Relaxed point defects in SrCaS2 (R-3m)

Each is one defect in a periodic cell, named by the atoms that it adds and removes. Nearby atoms may have rearranged, and its site needn't be the most stable one. Unless it was free, the lattice is the bulk crystal's, which may come from another functional.

Sr in place of one S atom (Ca12S23Sr13, charge +4), loosely relaxed in r2SCAN:
48
Lattice="-8.2991 2.3958 -6.7839 -2.0748 -8.3851 -6.7839 -10.3739 1.1979 6.7839" pbc="T T T"
Ca -10.313 -2.961 -10.299
Sr -10.454 -5.982 -9.84
S -12.377 -2.467 -8.558
S -6.287 -6.003 -8.492
S -8.334 -2.434 -8.488
Sr -16.603 -4.79 -6.815
Sr -10.384 -1.202 -6.755
Sr -12.607 -4.668 -6.569
Sr -8.135 -4.697 -6.543
S -12.671 -0.132 -5.123
S -8.294 -7.192 -5.005
S -10.371 -3.585 -5.001
S -14.636 -3.606 -4.937
S -6.147 -3.548 -4.916
S -4.032 -7.248 -4.823
S -18.827 -3.673 -4.751
S -8.305 0.159 -4.788
Ca -10.927 0.859 -3.57
Ca -5.688 0.928 -3.507
Ca -14.447 -6.01 -3.366
Ca -10.357 -5.98 -3.392
Ca -6.205 -5.99 -3.352
Ca -12.53 -2.466 -3.367
Ca -4.11 -2.367 -3.373
Ca -14.619 1.163 -3.373
Ca -16.62 -2.409 -3.302
Ca -8.289 -2.382 -3.348
S -12.453 -4.792 -1.76
S -8.331 -4.81 -1.796
S -14.519 -1.191 -1.77
S -2.079 -1.206 -1.76
S -10.302 -1.137 -1.801
S -6.243 -1.125 -1.761
S -16.594 2.394 -1.754
S -12.332 2.427 -1.806
Sr -6.322 -3.663 -0.059
Sr -12.362 0.054 -0.093
Sr -14.501 -3.563 -0.002
Sr -10.383 -3.604 -0.031
Sr -16.559 0.004 0.001
Sr -4.153 -0.007 0.03
Sr -8.28 -0.195 0.205
S -12.412 -2.189 1.665
S -14.341 1.137 1.671
S -10.303 1.243 1.744
S -8.359 -2.487 1.841
Ca -10.343 -1.107 3.412
Sr -10.378 1.2 6.716

Sr in place of one S atom (Ca12S23Sr13, charge +3, atomic moments summing to 0.2 μB), loosely relaxed in r2SCAN:
48
Lattice="-8.2991 2.3958 -6.7839 -2.0748 -8.3851 -6.7839 -10.3739 1.1979 6.7839" pbc="T T T"
Ca -10.321 -2.976 -10.239
Sr -10.429 -5.997 -9.903
S -12.41 -2.421 -8.554
S -6.224 -5.998 -8.503
S -8.305 -2.387 -8.502
Sr -16.603 -4.791 -6.793
Sr -12.487 -4.74 -6.653
Sr -10.382 -1.202 -6.743
Sr -8.251 -4.764 -6.633
S -12.648 -0.117 -5.103
S -8.276 -7.2 -4.964
S -14.583 -3.621 -4.972
S -10.372 -3.566 -4.963
S -6.192 -3.572 -4.958
S -4.063 -7.239 -4.84
S -18.784 -3.652 -4.786
S -8.306 0.114 -4.824
Ca -10.929 0.869 -3.504
Ca -14.438 -6 -3.369
Ca -10.357 -5.979 -3.386
Ca -6.225 -5.98 -3.359
Ca -12.52 -2.473 -3.371
Ca -8.293 -2.402 -3.356
Ca -4.14 -2.388 -3.372
Ca -5.683 0.934 -3.448
Ca -14.623 1.176 -3.374
Ca -16.589 -2.389 -3.329
S -8.332 -4.811 -1.776
S -14.517 -1.192 -1.765
S -10.333 -1.18 -1.795
S -6.224 -1.162 -1.767
S -2.087 -1.206 -1.756
S -12.403 2.425 -1.799
S -12.447 -4.79 -1.747
S -16.595 2.398 -1.747
Sr -12.371 0.049 -0.07
Sr -14.51 -3.565 0.011
Sr -10.377 -3.598 -0.009
Sr -6.313 -3.646 -0.042
Sr -16.567 0 0.012
Sr -4.157 -0.005 0.041
Sr -8.275 -0.058 0.126
S -12.423 -2.213 1.689
S -14.36 1.135 1.694
S -8.352 -2.433 1.811
S -10.33 1.224 1.795
Ca -10.338 -1.11 3.413
Sr -10.376 1.198 6.717

Sr in place of one S atom (Ca12S23Sr13, charge +1, atomic moments summing to 0.3 μB), loosely relaxed in r2SCAN:
48
Lattice="-8.2991 2.3958 -6.7839 -2.0748 -8.3851 -6.7839 -10.3739 1.1979 6.7839" pbc="T T T"
Ca -10.345 -3.018 -10.133
Sr -10.386 -5.925 -9.944
S -6.18 -6.006 -8.525
S -12.494 -2.322 -8.547
S -8.241 -2.296 -8.527
Sr -16.585 -4.793 -6.773
Sr -4.156 -4.77 -6.751
Sr -10.378 -1.203 -6.757
Sr -8.299 -4.758 -6.725
Sr -12.431 -4.737 -6.746
Sr -6.206 -1.191 -6.749
S -12.596 -0.103 -5.057
S -8.289 -7.192 -4.97
S -14.561 -3.617 -4.972
S -6.217 -3.573 -4.973
S -4.11 -7.221 -4.882
S -18.718 -3.635 -4.858
S -10.367 -3.559 -4.946
S -8.307 0.077 -4.893
Ca -14.443 -5.993 -3.386
Ca -10.359 -5.973 -3.39
Ca -6.239 -5.973 -3.367
Ca -12.503 -2.482 -3.373
Ca -4.148 -2.401 -3.367
Ca -10.84 0.857 -3.404
Ca -5.763 0.91 -3.37
Ca -14.607 1.192 -3.385
Ca -16.584 -2.383 -3.34
Ca -8.296 -2.383 -3.346
S -8.331 -4.811 -1.762
S -10.422 -1.3 -1.767
S -14.518 -1.191 -1.762
S -2.082 -1.194 -1.768
S -12.457 2.41 -1.801
S -12.455 -4.806 -1.738
S -6.167 -1.268 -1.748
S -16.586 2.413 -1.745
Sr -10.377 -3.614 0.025
Sr -6.3 -3.64 -0.011
Sr -12.38 0.041 -0.038
Sr -8.281 -0.034 0.01
Sr -4.152 -0.013 0.045
S -12.435 -2.245 1.72
S -14.392 1.14 1.726
S -8.335 -2.414 1.805
S -10.335 1.225 1.798
Ca -10.332 -1.111 3.401
Sr -10.385 1.187 6.734

Ca in place of one S atom (Ca13S23Sr12, charge +2), loosely relaxed in r2SCAN:
48
Lattice="-8.2991 2.3958 -6.7839 -2.0748 -8.3851 -6.7839 -10.3739 1.1979 6.7839" pbc="T T T"
Ca -10.393 -6 -10.19
Ca -10.338 -3.037 -10.118
S -6.144 -5.999 -8.504
S -12.458 -2.355 -8.541
S -8.269 -2.319 -8.507
Sr -16.616 -4.787 -6.775
Sr -12.434 -4.784 -6.786
Sr -8.308 -4.794 -6.764
Sr -10.38 -1.179 -6.728
S -12.6 -0.087 -5.051
S -8.28 -7.192 -4.995
S -14.557 -3.628 -5
S -10.372 -3.575 -4.994
S -6.222 -3.594 -4.99
S -4.067 -7.239 -4.851
S -8.301 0.099 -4.85
S -18.766 -3.646 -4.832
Ca -14.434 -5.992 -3.394
Ca -10.352 -5.976 -3.414
Ca -6.252 -5.979 -3.36
Ca -12.506 -2.484 -3.387
Ca -8.304 -2.423 -3.365
Ca -4.159 -2.399 -3.376
Ca -10.879 0.907 -3.371
Ca -14.628 1.194 -3.388
Ca -16.574 -2.38 -3.343
Ca -5.724 0.95 -3.332
S -12.438 -4.8 -1.76
S -8.334 -4.808 -1.771
S -10.389 -1.258 -1.782
S -14.522 -1.195 -1.768
S -6.197 -1.227 -1.757
S -2.088 -1.205 -1.774
S -16.6 2.409 -1.759
S -12.51 2.412 -1.783
Sr -14.498 -3.569 0.022
Sr -10.381 -3.611 0.01
Sr -6.3 -3.637 -0.01
Sr -16.567 0.01 0.024
Sr -12.403 0.026 -0.032
Sr -8.286 0.01 0
Sr -4.139 -0.016 0.053
S -12.429 -2.268 1.735
S -14.403 1.153 1.733
S -8.346 -2.406 1.785
S -10.335 1.222 1.773
Ca -10.332 -1.116 3.389
Sr -10.384 1.192 6.674

Ca in place of one S atom (Ca13S23Sr12, charge +4), loosely relaxed in r2SCAN:
48
Lattice="-8.2991 2.3958 -6.7839 -2.0748 -8.3851 -6.7839 -10.3739 1.1979 6.7839" pbc="T T T"
Ca -10.43 -5.984 -10.234
Ca -10.319 -2.965 -10.225
S -6.25 -5.998 -8.482
S -12.402 -2.44 -8.538
S -8.314 -2.404 -8.478
Sr -16.614 -4.794 -6.8
Sr -10.386 -1.196 -6.741
Sr -12.587 -4.686 -6.597
Sr -8.149 -4.703 -6.575
S -12.647 -0.117 -5.098
S -8.292 -7.186 -5.006
S -10.369 -3.587 -5.002
S -14.622 -3.607 -4.946
S -6.161 -3.552 -4.926
S -4.037 -7.252 -4.828
S -18.819 -3.669 -4.751
S -8.307 0.152 -4.789
Ca -10.928 0.863 -3.487
Ca -14.447 -6.004 -3.375
Ca -10.353 -5.979 -3.398
Ca -12.523 -2.464 -3.368
Ca -4.128 -2.375 -3.366
Ca -5.683 0.926 -3.44
Ca -14.615 1.169 -3.374
Ca -6.221 -5.979 -3.348
Ca -16.599 -2.396 -3.295
Ca -8.292 -2.404 -3.338
S -12.45 -4.785 -1.765
S -8.332 -4.815 -1.783
S -14.516 -1.19 -1.761
S -10.318 -1.173 -1.781
S -2.086 -1.208 -1.766
S -6.239 -1.15 -1.752
S -16.587 2.393 -1.761
S -12.38 2.434 -1.788
Sr -12.376 0.048 -0.068
Sr -14.496 -3.559 0.01
Sr -10.384 -3.61 -0.015
Sr -6.322 -3.649 -0.036
Sr -16.554 0.009 0.009
Sr -4.156 -0.014 0.039
Sr -8.276 -0.177 0.179
S -12.416 -2.212 1.693
S -14.36 1.142 1.694
S -10.305 1.237 1.746
S -8.36 -2.475 1.84
Ca -10.339 -1.112 3.411
Sr -10.373 1.196 6.641

Ca in place of one S atom (Ca13S23Sr12, charge +3, atomic moments summing to 0.2 μB), loosely relaxed in r2SCAN:
48
Lattice="-8.2991 2.3958 -6.7839 -2.0748 -8.3851 -6.7839 -10.3739 1.1979 6.7839" pbc="T T T"
Ca -10.398 -5.993 -10.217
Ca -10.333 -3 -10.162
S -6.192 -5.997 -8.493
S -12.435 -2.388 -8.532
S -8.289 -2.359 -8.492
Sr -16.611 -4.788 -6.782
Sr -8.248 -4.761 -6.682
Sr -12.492 -4.748 -6.704
Sr -10.382 -1.181 -6.731
S -12.62 -0.099 -5.065
S -8.283 -7.19 -4.995
S -14.572 -3.624 -4.977
S -10.37 -3.576 -4.994
S -6.206 -3.581 -4.962
S -4.048 -7.245 -4.819
S -18.785 -3.654 -4.784
S -8.3 0.124 -4.811
Ca -14.436 -5.995 -3.379
Ca -10.353 -5.976 -3.402
Ca -12.511 -2.477 -3.373
Ca -4.147 -2.392 -3.368
Ca -10.901 0.889 -3.419
Ca -5.7 0.935 -3.376
Ca -14.623 1.185 -3.374
Ca -6.241 -5.979 -3.347
Ca -16.576 -2.381 -3.323
Ca -8.3 -2.416 -3.346
S -12.442 -4.792 -1.753
S -8.334 -4.811 -1.772
S -14.517 -1.193 -1.761
S -10.359 -1.215 -1.776
S -2.088 -1.205 -1.766
S -16.594 2.405 -1.753
S -12.454 2.419 -1.779
S -6.212 -1.192 -1.747
Sr -14.499 -3.564 0.019
Sr -10.378 -3.606 0.002
Sr -6.312 -3.644 -0.015
Sr -16.56 0.008 0.019
Sr -12.394 0.034 -0.043
Sr -8.284 -0.058 0.079
Sr -4.14 -0.014 0.053
S -12.424 -2.244 1.72
S -14.383 1.147 1.722
S -8.35 -2.421 1.807
S -10.326 1.227 1.769
Ca -10.335 -1.112 3.404
Sr -10.381 1.196 6.659

Ca in place of one S atom (Ca13S23Sr12, charge +1, atomic moments summing to 0.3 μB), loosely relaxed in r2SCAN:
48
Lattice="-8.2991 2.3958 -6.7839 -2.0748 -8.3851 -6.7839 -10.3739 1.1979 6.7839" pbc="T T T"
Ca -10.36 -5.978 -10.101
Ca -10.363 -3.046 -10.084
S -6.114 -5.995 -8.521
S -12.503 -2.301 -8.54
S -8.247 -2.29 -8.526
Sr -16.615 -4.789 -6.758
Sr -12.435 -4.771 -6.849
Sr -8.326 -4.804 -6.833
Sr -14.595 -1.24 -6.782
Sr -4.141 -4.778 -6.743
Sr -10.377 -1.185 -6.74
Sr -6.209 -1.193 -6.744
S -8.297 -7.184 -5
S -14.551 -3.624 -4.996
S -10.372 -3.587 -5
S -6.239 -3.6 -5.005
S -12.578 -0.077 -5.037
S -8.308 0.101 -4.85
S -4.066 -7.246 -4.847
S -18.751 -3.639 -4.835
Ca -14.435 -5.992 -3.408
Ca -10.353 -5.974 -3.408
Ca -6.248 -5.975 -3.368
Ca -12.498 -2.478 -3.396
Ca -8.299 -2.421 -3.367
Ca -4.165 -2.406 -3.382
Ca -14.617 1.196 -3.398
Ca -16.575 -2.379 -3.344
Ca -10.84 0.922 -3.33
Ca -5.747 0.93 -3.296
S -12.444 -4.8 -1.754
S -8.336 -4.813 -1.759
S -10.409 -1.297 -1.782
S -6.168 -1.293 -1.752
S -14.521 -1.196 -1.765
S -2.079 -1.197 -1.783
S -16.6 2.409 -1.756
S -12.546 2.415 -1.786
Sr -8.276 0.003 -0.064
Sr -10.38 -3.612 0.027
Sr -12.391 0.035 -0.036
Sr -4.141 -0.007 0.048
S -12.442 -2.264 1.732
S -14.407 1.14 1.733
S -8.338 -2.403 1.786
S -10.324 1.229 1.767
Ca -10.333 -1.117 3.376
Sr -10.386 1.19 6.701
